Relaxed structures from a DFT study of Zn on Ru's site at the prismatic ⟨a⟩ edge dislocation in Ru (P63/mmc)

They can include metastable forms and reference structures, such as a clean host or a free molecule. Learned potentials proposed many of the starting structures, and made any amorphous part.

The defect in the dipole's cell (Ru647Zn), relaxed in PBEsol with the first 422 atoms held:
648
Lattice="36.5623 0 0 1.2785 27.9945 0 0 0 8.4954" pbc="T T T"
Ru 19.19 1.385 0.001
Ru 16.396 1.511 0.001
Ru 13.59 1.647 0.001
Ru 35.95 1.571 0.001
Ru 2.203 1.706 0.001
Ru 5.069 1.844 0.001
Ru 10.767 1.772 0.001
Ru 7.897 1.909 0.001
Ru 20.654 3.629 0.001
Ru 23.401 3.554 0.001
Ru 17.89 3.741 0.001
Ru 31.65 3.666 0.001
Ru 34.426 3.784 0.001
Ru 0.657 3.914 0.001
Ru 15.121 3.865 0.001
Ru 12.313 3.998 0.001
Ru 3.474 4.056 0.001
Ru 9.509 4.143 0.001
Ru 6.395 4.243 0.001
Ru 22.066 5.915 0.001
Ru 24.777 5.869 0.001
Ru 27.488 5.876 0.001
Ru 30.207 5.932 0.001
Ru 19.352 6 0.001
Ru 32.933 6.026 0.001
Ru 16.627 6.112 0.001
Ru 35.669 6.143 0.001
Ru 13.882 6.231 0.001
Ru 1.887 6.271 0.001
Ru 4.671 6.44 0
Ru 8.126 6.424 0.002
Ru 11.076 6.373 0.001
Ru 23.445 8.224 0.001
Ru 26.122 8.202 0.002
Ru 28.802 8.229 0.001
Ru 20.774 8.295 0.001
Ru 31.477 8.304 0.001
Ru 18.115 8.397 0.001
Ru 34.137 8.417 0.001
Ru 15.479 8.521 0.001
Ru 36.764 8.554 0.001
Ru 2.775 8.739 0.001
Ru 12.884 8.674 0.001
Ru 5.314 8.927 0
Ru 10.343 8.872 0.001
Ru 7.816 8.973 0
Ru 24.787 10.545 0.002
Ru 27.44 10.544 0.001
Ru 22.142 10.601 0.001
Ru 30.089 10.6 0.002
Ru 19.509 10.702 0.001
Ru 32.725 10.705 0.001
Ru 16.89 10.828 0.001
Ru 35.343 10.842 0.001
Ru 1.378 11.002 0.001
Ru 14.286 10.968 0.001
Ru 11.699 11.111 0
Ru 3.963 11.15 0
Ru 9.12 11.232 0
Ru 6.54 11.268 0
Ru 20.863 13.015 0.002
Ru 18.256 13.143 0.001
Ru 15.657 13.281 0.001
Ru 36.562 13.297 0.001
Ru 2.6 13.446 0.001
Ru 13.059 13.422 0.001
Ru 10.453 13.534 0
Ru 5.211 13.555 0
Ru 7.834 13.588 0
Ru 19.609 15.453 0.001
Ru 17.01 15.596 0.001
Ru 14.404 15.726 0.001
Ru 3.868 15.844 0.001
Ru 11.784 15.834 0.001
Ru 6.508 15.903 0
Ru 9.151 15.898 0
Ru 18.384 17.911 0.001
Ru 15.769 18.034 0.001
Ru 13.133 18.141 0.001
Ru 5.159 18.216 0.001
Ru 7.822 18.243 0
Ru 10.483 18.217 0.001
Ru 17.189 20.329 0.001
Ru 14.523 20.439 0.001
Ru 3.776 20.514 0.001
Ru 11.845 20.524 0.001
Ru 6.469 20.566 0.001
Ru 9.158 20.57 0.001
Ru 15.982 22.708 0.001
Ru 13.249 22.813 0.001
Ru 5.077 22.868 0.001
Ru 7.804 22.904 0.001
Ru 10.526 22.884 0.001
Ru 17.467 24.945 0.001
Ru 3.651 25.136 0.001
Ru 14.694 25.067 0.001
Ru 6.417 25.216 0.001
Ru 9.171 25.229 0.001
Ru 11.925 25.176 0.001
Ru 18.981 27.157 0.001
Ru 16.175 27.292 0.001
Ru 2.173 27.36 0.001
Ru 13.38 27.418 0.001
Ru 4.981 27.483 0.001
Ru 10.567 27.534 0.001
Ru 7.786 27.562 0.001
Ru 17.763 0.703 2.125
Ru 14.957 0.839 2.125
Ru 0.827 0.902 2.125
Ru 3.659 1.037 2.125
Ru 12.157 0.965 2.125
Ru 6.496 1.134 2.125
Ru 9.307 1.102 2.125
Ru 22.014 2.82 2.125
Ru 19.245 2.928 2.125
Ru 16.472 3.05 2.125
Ru 33.07 2.978 2.125
Ru 35.86 3.106 2.125
Ru 2.108 3.243 2.125
Ru 13.678 3.187 2.125
Ru 10.872 3.315 2.124
Ru 4.968 3.399 2.125
Ru 7.934 3.515 2.124
Ru 23.413 5.112 2.125
Ru 26.134 5.093 2.125
Ru 28.861 5.13 2.125
Ru 20.689 5.183 2.125
Ru 31.595 5.213 2.125
Ru 17.957 5.288 2.125
Ru 34.339 5.323 2.125
Ru 0.541 5.446 2.125
Ru 15.217 5.404 2.125
Ru 12.43 5.527 2.125
Ru 3.346 5.568 2.125
Ru 6.318 5.638 2.125
Ru 9.603 5.611 2.124
Ru 24.779 7.427 2.125
Ru 27.469 7.432 2.125
Ru 22.092 7.472 2.125
Ru 30.161 7.484 2.125
Ru 19.414 7.556 2.125
Ru 32.845 7.577 2.125
Ru 16.748 7.666 2.125
Ru 35.508 7.695 2.125
Ru 1.57 7.84 2.125
Ru 14.112 7.795 2.125
Ru 4.108 8.04 2.125
Ru 6.596 8.019 2.122
Ru 11.534 7.96 2.124
Ru 9.025 8.075 2.125
Ru 23.453 9.779 2.125
Ru 26.115 9.755 2.125
Ru 28.778 9.782 2.125
Ru 20.803 9.855 2.125
Ru 31.433 9.858 2.125
Ru 18.169 9.961 2.125
Ru 34.069 9.974 2.125
Ru 15.552 10.085 2.125
Ru 36.681 10.11 2.125
Ru 12.957 10.219 2.124
Ru 2.706 10.267 2.124
Ru 5.28 10.43 2.124
Ru 10.38 10.374 2.124
Ru 7.823 10.495 2.124
Ru 22.152 12.162 2.125
Ru 19.533 12.269 2.125
Ru 16.926 12.399 2.125
Ru 35.298 12.409 2.125
Ru 14.328 12.541 2.125
Ru 1.331 12.571 2.125
Ru 3.927 12.704 2.124
Ru 11.735 12.678 2.124
Ru 6.529 12.803 2.124
Ru 9.135 12.777 2.124
Ru 20.877 14.573 2.125
Ru 18.28 14.714 2.125
Ru 15.679 14.852 2.125
Ru 2.579 14.997 2.124
Ru 13.073 14.981 2.124
Ru 5.198 15.096 2.124
Ru 7.83 15.126 2.124
Ru 10.457 15.081 2.124
Ru 17.046 17.167 2.125
Ru 14.427 17.294 2.125
Ru 3.847 17.399 2.124
Ru 11.796 17.395 2.124
Ru 6.497 17.454 2.124
Ru 9.149 17.451 2.124
Ru 18.457 19.474 2.125
Ru 15.822 19.598 2.125
Ru 13.163 19.7 2.124
Ru 5.136 19.769 2.124
Ru 7.815 19.795 2.124
Ru 10.493 19.772 2.124
Ru 17.312 21.883 2.125
Ru 14.585 21.995 2.125
Ru 3.73 22.066 2.125
Ru 6.45 22.121 2.124
Ru 9.16 22.127 2.124
Ru 11.872 22.081 2.124
Ru 16.049 24.255 2.125
Ru 5.052 24.422 2.124
Ru 10.537 24.442 2.125
Ru 13.284 24.367 2.125
Ru 7.796 24.463 2.124
Ru 17.544 26.485 2.125
Ru 14.748 26.611 2.125
Ru 3.606 26.682 2.125
Ru 11.949 26.733 2.125
Ru 6.4 26.777 2.125
Ru 9.174 26.795 2.124
Ru 19.19 1.385 4.249
Ru 16.396 1.511 4.249
Ru 13.59 1.647 4.249
Ru 35.95 1.571 4.249
Ru 2.203 1.706 4.249
Ru 5.069 1.844 4.248
Ru 10.767 1.772 4.249
Ru 7.897 1.909 4.248
Ru 20.654 3.629 4.249
Ru 23.401 3.554 4.249
Ru 17.89 3.741 4.249
Ru 31.65 3.666 4.249
Ru 34.426 3.784 4.249
Ru 0.657 3.914 4.249
Ru 15.121 3.864 4.249
Ru 12.313 3.998 4.249
Ru 3.474 4.056 4.248
Ru 9.509 4.143 4.249
Ru 6.395 4.243 4.249
Ru 22.066 5.915 4.249
Ru 24.777 5.869 4.249
Ru 27.488 5.876 4.249
Ru 30.207 5.932 4.249
Ru 19.352 6 4.249
Ru 32.933 6.026 4.249
Ru 16.627 6.112 4.249
Ru 35.669 6.143 4.249
Ru 13.882 6.231 4.248
Ru 1.887 6.271 4.248
Ru 4.671 6.439 4.248
Ru 8.126 6.424 4.25
Ru 11.076 6.373 4.249
Ru 23.445 8.224 4.249
Ru 26.122 8.202 4.249
Ru 28.802 8.229 4.249
Ru 20.774 8.295 4.249
Ru 31.477 8.304 4.249
Ru 18.115 8.397 4.249
Ru 34.137 8.417 4.249
Ru 15.479 8.521 4.249
Ru 36.764 8.554 4.249
Ru 2.775 8.739 4.248
Ru 12.884 8.674 4.248
Ru 5.314 8.927 4.248
Ru 10.343 8.872 4.249
Ru 7.816 8.973 4.247
Ru 24.787 10.545 4.249
Ru 27.44 10.544 4.249
Ru 22.142 10.601 4.249
Ru 30.089 10.6 4.249
Ru 19.509 10.702 4.249
Ru 32.725 10.705 4.249
Ru 16.89 10.828 4.249
Ru 35.343 10.842 4.249
Ru 1.378 11.002 4.248
Ru 14.286 10.968 4.249
Ru 11.699 11.111 4.248
Ru 3.963 11.15 4.248
Ru 9.12 11.232 4.248
Ru 6.54 11.268 4.248
Ru 20.863 13.015 4.249
Ru 18.256 13.143 4.249
Ru 15.657 13.281 4.249
Ru 36.562 13.297 4.249
Ru 2.6 13.446 4.248
Ru 13.059 13.422 4.248
Ru 10.453 13.534 4.248
Ru 5.211 13.555 4.248
Ru 7.834 13.588 4.248
Ru 19.609 15.453 4.249
Ru 17.01 15.596 4.249
Ru 14.404 15.726 4.248
Ru 3.868 15.844 4.248
Ru 11.784 15.834 4.248
Ru 6.508 15.903 4.248
Ru 9.151 15.898 4.248
Ru 18.384 17.911 4.249
Ru 15.769 18.034 4.249
Ru 13.133 18.141 4.248
Ru 5.159 18.216 4.248
Ru 7.822 18.243 4.248
Ru 10.483 18.217 4.248
Ru 17.189 20.329 4.249
Ru 14.523 20.439 4.248
Ru 3.776 20.514 4.248
Ru 11.845 20.524 4.248
Ru 6.469 20.566 4.248
Ru 9.158 20.57 4.248
Ru 15.982 22.708 4.249
Ru 13.249 22.813 4.248
Ru 5.077 22.868 4.248
Ru 7.804 22.904 4.248
Ru 10.526 22.884 4.248
Ru 17.467 24.945 4.249
Ru 3.651 25.136 4.249
Ru 14.694 25.067 4.249
Ru 6.417 25.216 4.248
Ru 9.171 25.229 4.248
Ru 11.925 25.176 4.248
Ru 18.981 27.157 4.249
Ru 16.175 27.292 4.249
Ru 2.173 27.36 4.249
Ru 13.38 27.418 4.249
Ru 4.981 27.483 4.249
Ru 10.567 27.534 4.248
Ru 7.786 27.562 4.248
Ru 17.763 0.703 6.373
Ru 14.957 0.839 6.372
Ru 0.827 0.902 6.372
Ru 3.659 1.037 6.372
Ru 12.157 0.965 6.373
Ru 6.496 1.134 6.372
Ru 9.307 1.102 6.372
Ru 22.014 2.82 6.373
Ru 19.245 2.928 6.373
Ru 16.472 3.05 6.373
Ru 33.07 2.978 6.373
Ru 35.86 3.106 6.372
Ru 2.108 3.243 6.372
Ru 13.678 3.187 6.373
Ru 10.872 3.315 6.372
Ru 4.968 3.399 6.372
Ru 7.934 3.515 6.372
Ru 23.413 5.112 6.373
Ru 26.134 5.093 6.373
Ru 28.861 5.13 6.373
Ru 20.689 5.183 6.373
Ru 31.595 5.213 6.373
Ru 17.957 5.288 6.373
Ru 34.339 5.323 6.372
Ru 0.541 5.446 6.372
Ru 15.217 5.404 6.373
Ru 12.43 5.527 6.373
Ru 3.346 5.568 6.373
Ru 6.318 5.638 6.373
Ru 9.602 5.611 6.372
Ru 24.779 7.427 6.373
Ru 27.469 7.432 6.373
Ru 22.092 7.472 6.373
Ru 30.161 7.484 6.373
Ru 19.414 7.556 6.373
Ru 32.845 7.577 6.372
Ru 16.748 7.666 6.373
Ru 35.508 7.695 6.373
Ru 1.57 7.84 6.373
Ru 14.112 7.795 6.372
Ru 4.108 8.04 6.372
Ru 6.596 8.019 6.37
Ru 11.534 7.96 6.372
Ru 9.025 8.075 6.372
Ru 23.453 9.779 6.373
Ru 26.115 9.755 6.373
Ru 28.778 9.782 6.373
Ru 20.803 9.855 6.373
Ru 31.433 9.858 6.373
Ru 18.169 9.961 6.373
Ru 34.069 9.974 6.373
Ru 15.552 10.085 6.372
Ru 36.681 10.11 6.372
Ru 12.957 10.219 6.372
Ru 2.706 10.267 6.372
Ru 5.28 10.43 6.371
Ru 10.38 10.374 6.372
Ru 7.823 10.495 6.371
Ru 22.152 12.162 6.373
Ru 19.533 12.269 6.373
Ru 16.926 12.399 6.372
Ru 35.298 12.409 6.372
Ru 14.328 12.541 6.372
Ru 1.331 12.571 6.372
Ru 3.927 12.704 6.372
Ru 11.735 12.678 6.372
Ru 6.529 12.803 6.371
Ru 9.135 12.777 6.371
Ru 20.877 14.573 6.373
Ru 18.28 14.714 6.372
Ru 15.679 14.852 6.372
Ru 2.579 14.997 6.372
Ru 13.073 14.981 6.372
Ru 5.198 15.096 6.371
Ru 7.83 15.126 6.372
Ru 10.457 15.081 6.371
Ru 17.046 17.167 6.372
Ru 14.427 17.294 6.372
Ru 3.847 17.399 6.372
Ru 11.796 17.395 6.372
Ru 6.497 17.454 6.372
Ru 9.149 17.451 6.372
Ru 18.457 19.474 6.373
Ru 15.822 19.598 6.372
Ru 13.163 19.7 6.372
Ru 5.136 19.769 6.372
Ru 7.815 19.795 6.372
Ru 10.493 19.772 6.372
Ru 17.312 21.883 6.372
Ru 14.585 21.995 6.372
Ru 3.73 22.066 6.372
Ru 6.45 22.121 6.372
Ru 9.16 22.127 6.372
Ru 11.872 22.081 6.372
Ru 16.049 24.255 6.372
Ru 5.052 24.422 6.372
Ru 10.537 24.442 6.372
Ru 13.284 24.367 6.372
Ru 7.796 24.463 6.372
Ru 17.544 26.485 6.372
Ru 14.748 26.611 6.372
Ru 3.606 26.682 6.372
Ru 11.949 26.733 6.372
Ru 6.4 26.777 6.372
Ru 9.174 26.795 6.372
Ru 24.764 1.2 0.001
Ru 27.534 1.214 0.002
Ru 21.982 1.268 0.002
Ru 30.327 1.306 0.002
Ru 33.134 1.437 0.002
Ru 26.143 3.533 0.001
Ru 28.887 3.573 0.002
Ru 23.48 12.917 0.002
Ru 26.107 12.873 0.002
Ru 28.739 12.9 0.001
Ru 31.358 12.999 0.001
Ru 33.965 13.138 0.001
Ru 24.804 15.224 0.002
Ru 27.413 15.196 0.004
Ru 22.203 15.319 0.001
Ru 30.013 15.29 0.001
Ru 32.609 15.429 0.002
Ru 35.203 15.586 0.001
Ru 1.247 15.731 0.001
Ru 26.124 17.502 -0.001
Ru 23.562 17.629 0.001
Ru 31.237 17.725 0.001
Ru 20.984 17.777 0.002
Ru 33.825 17.882 0
Ru 36.434 18.023 0.002
Ru 2.506 18.14 0.001
Ru 22.413 20.049 0.002
Ru 27.358 19.99 0.038
Ru 19.827 20.2 0.001
Ru 1.096 20.422 0.002
Ru 24.299 22.376 -0.001
Ru 21.49 22.473 0.002
Ru 18.716 22.591 0.001
Ru 36.165 22.675 0.002
Ru 2.344 22.786 0.001
Ru 28.953 24.551 0
Ru 23.058 24.687 0.003
Ru 31.82 24.748 0.001
Ru 20.248 24.813 0.001
Ru 34.641 24.89 0.002
Ru 37.431 25.022 0.001
Ru 24.618 26.907 0.001
Ru 27.439 26.853 0.002
Ru 30.263 26.946 0.001
Ru 21.774 27.033 0.001
Ru 33.105 27.087 0.004
Ru 35.921 27.228 0
Ru 26.149 0.429 2.125
Ru 23.363 0.471 2.125
Ru 28.949 0.504 2.125
Ru 20.556 0.58 2.125
Ru 31.761 0.631 2.125
Ru 34.574 0.768 2.125
Ru 24.77 2.766 2.125
Ru 27.522 2.778 2.125
Ru 30.286 2.857 2.125
Ru 24.786 12.1 2.125
Ru 27.43 12.096 2.125
Ru 30.069 12.154 2.125
Ru 32.692 12.265 2.125
Ru 26.105 14.412 2.125
Ru 28.73 14.44 2.126
Ru 23.485 14.463 2.125
Ru 31.339 14.55 2.126
Ru 33.939 14.699 2.125
Ru 36.537 14.858 2.125
Ru 27.414 16.739 2.126
Ru 24.826 16.772 2.125
Ru 29.981 16.837 2.126
Ru 22.243 16.888 2.125
Ru 19.653 17.029 2.125
Ru 32.561 17.004 2.125
Ru 35.162 17.147 2.125
Ru 1.214 17.294 2.125
Ru 26.143 19.011 2.125
Ru 23.608 19.139 2.125
Ru 28.667 19.071 2.126
Ru 31.186 19.248 2.125
Ru 21.059 19.324 2.125
Ru 33.753 19.436 2.125
Ru 36.37 19.582 2.125
Ru 2.462 19.694 2.125
Ru 25.687 21.528 2.123
Ru 22.841 21.637 2.125
Zn 29.087 21.631 2.125
Ru 32.13 21.684 2.126
Ru 20.044 21.764 2.125
Ru 34.821 21.859 2.125
Ru 1.01 21.971 2.125
Ru 27.428 23.789 2.124
Ru 24.415 23.862 2.125
Ru 30.462 23.912 2.125
Ru 21.61 24.004 2.125
Ru 18.814 24.13 2.125
Ru 33.271 24.082 2.125
Ru 36.079 24.213 2.125
Ru 2.287 24.333 2.125
Ru 26.02 26.088 2.125
Ru 28.868 26.119 2.125
Ru 23.16 26.232 2.125
Ru 31.709 26.269 2.125
Ru 20.343 26.351 2.125
Ru 34.555 26.424 2.125
Ru 37.359 26.559 2.125
Ru 24.764 1.2 4.249
Ru 27.534 1.214 4.248
Ru 21.982 1.268 4.249
Ru 30.327 1.307 4.249
Ru 33.133 1.437 4.248
Ru 26.143 3.533 4.249
Ru 28.887 3.573 4.249
Ru 23.48 12.917 4.249
Ru 26.106 12.873 4.249
Ru 28.739 12.9 4.25
Ru 31.358 12.999 4.249
Ru 33.964 13.138 4.249
Ru 24.804 15.225 4.249
Ru 27.412 15.196 4.248
Ru 22.202 15.319 4.249
Ru 30.013 15.29 4.25
Ru 32.609 15.429 4.249
Ru 35.203 15.586 4.249
Ru 1.247 15.731 4.248
Ru 23.562 17.629 4.249
Ru 31.237 17.725 4.25
Ru 20.984 17.777 4.249
Ru 36.434 18.023 4.248
Ru 2.506 18.14 4.248
Ru 22.413 20.049 4.248
Ru 27.358 19.989 4.215
Ru 19.827 20.2 4.249
Ru 1.096 20.422 4.248
Ru 21.49 22.473 4.248
Ru 18.716 22.591 4.249
Ru 36.165 22.675 4.248
Ru 2.343 22.786 4.249
Ru 23.058 24.687 4.248
Ru 20.248 24.813 4.249
Ru 34.641 24.89 4.248
Ru 37.431 25.022 4.249
Ru 24.618 26.907 4.249
Ru 27.439 26.853 4.248
Ru 30.263 26.946 4.25
Ru 21.774 27.034 4.249
Ru 33.105 27.087 4.246
Ru 35.921 27.228 4.25
Ru 26.124 17.502 4.252
Ru 28.667 17.566 4.255
Ru 33.825 17.883 4.25
Ru 24.926 19.898 4.253
Ru 29.845 19.986 4.281
Ru 32.387 20.145 4.255
Ru 35 20.301 4.254
Ru 24.3 22.376 4.251
Ru 27.507 22.365 4.281
Ru 30.609 22.393 4.271
Ru 33.401 22.551 4.253
Ru 25.93 24.51 4.257
Ru 28.952 24.551 4.25
Ru 31.82 24.748 4.25
Ru 26.151 0.429 6.373
Ru 23.361 0.472 6.373
Ru 28.947 0.505 6.373
Ru 20.556 0.581 6.373
Ru 31.763 0.633 6.373
Ru 34.575 0.77 6.373
Ru 24.77 2.767 6.373
Ru 27.522 2.779 6.373
Ru 30.287 2.857 6.373
Ru 24.786 12.1 6.373
Ru 27.429 12.095 6.373
Ru 30.069 12.153 6.373
Ru 32.692 12.266 6.373
Ru 26.104 14.41 6.373
Ru 28.729 14.442 6.373
Ru 23.485 14.464 6.373
Ru 31.339 14.55 6.373
Ru 33.939 14.698 6.373
Ru 36.537 14.858 6.373
Ru 27.404 16.726 6.373
Ru 24.823 16.772 6.373
Ru 29.98 16.844 6.373
Ru 22.242 16.888 6.373
Ru 19.653 17.029 6.373
Ru 32.563 16.994 6.373
Ru 35.162 17.151 6.373
Ru 1.214 17.293 6.372
Ru 26.145 19.023 6.372
Ru 23.605 19.138 6.373
Ru 28.622 19.074 6.373
Ru 21.061 19.327 6.373
Ru 31.171 19.252 6.373
Ru 33.745 19.436 6.373
Ru 36.37 19.58 6.373
Ru 2.463 19.694 6.372
Ru 25.699 21.539 6.373
Ru 22.836 21.634 6.373
Ru 29.234 21.578 6.374
Ru 32.069 21.712 6.373
Ru 20.044 21.765 6.373
Ru 34.835 21.858 6.373
Ru 1.008 21.972 6.373
Ru 27.455 23.773 6.372
Ru 24.402 23.865 6.372
Ru 30.471 23.93 6.373
Ru 21.612 24.004 6.372
Ru 18.812 24.13 6.372
Ru 33.274 24.086 6.373
Ru 36.077 24.214 6.373
Ru 2.289 24.333 6.372
Ru 26.022 26.1 6.373
Ru 28.863 26.128 6.373
Ru 23.16 26.23 6.373
Ru 31.725 26.288 6.373
Ru 20.343 26.351 6.372
Ru 34.549 26.424 6.373
Ru 37.361 26.559 6.373
Ru 28.667 17.566 8.492
Ru 24.926 19.898 8.492
Ru 29.845 19.986 8.466
Ru 32.387 20.145 8.491
Ru 35 20.301 8.492
Ru 27.506 22.367 8.463
Ru 30.609 22.393 8.475
Ru 33.401 22.551 8.493
Ru 25.928 24.51 8.489
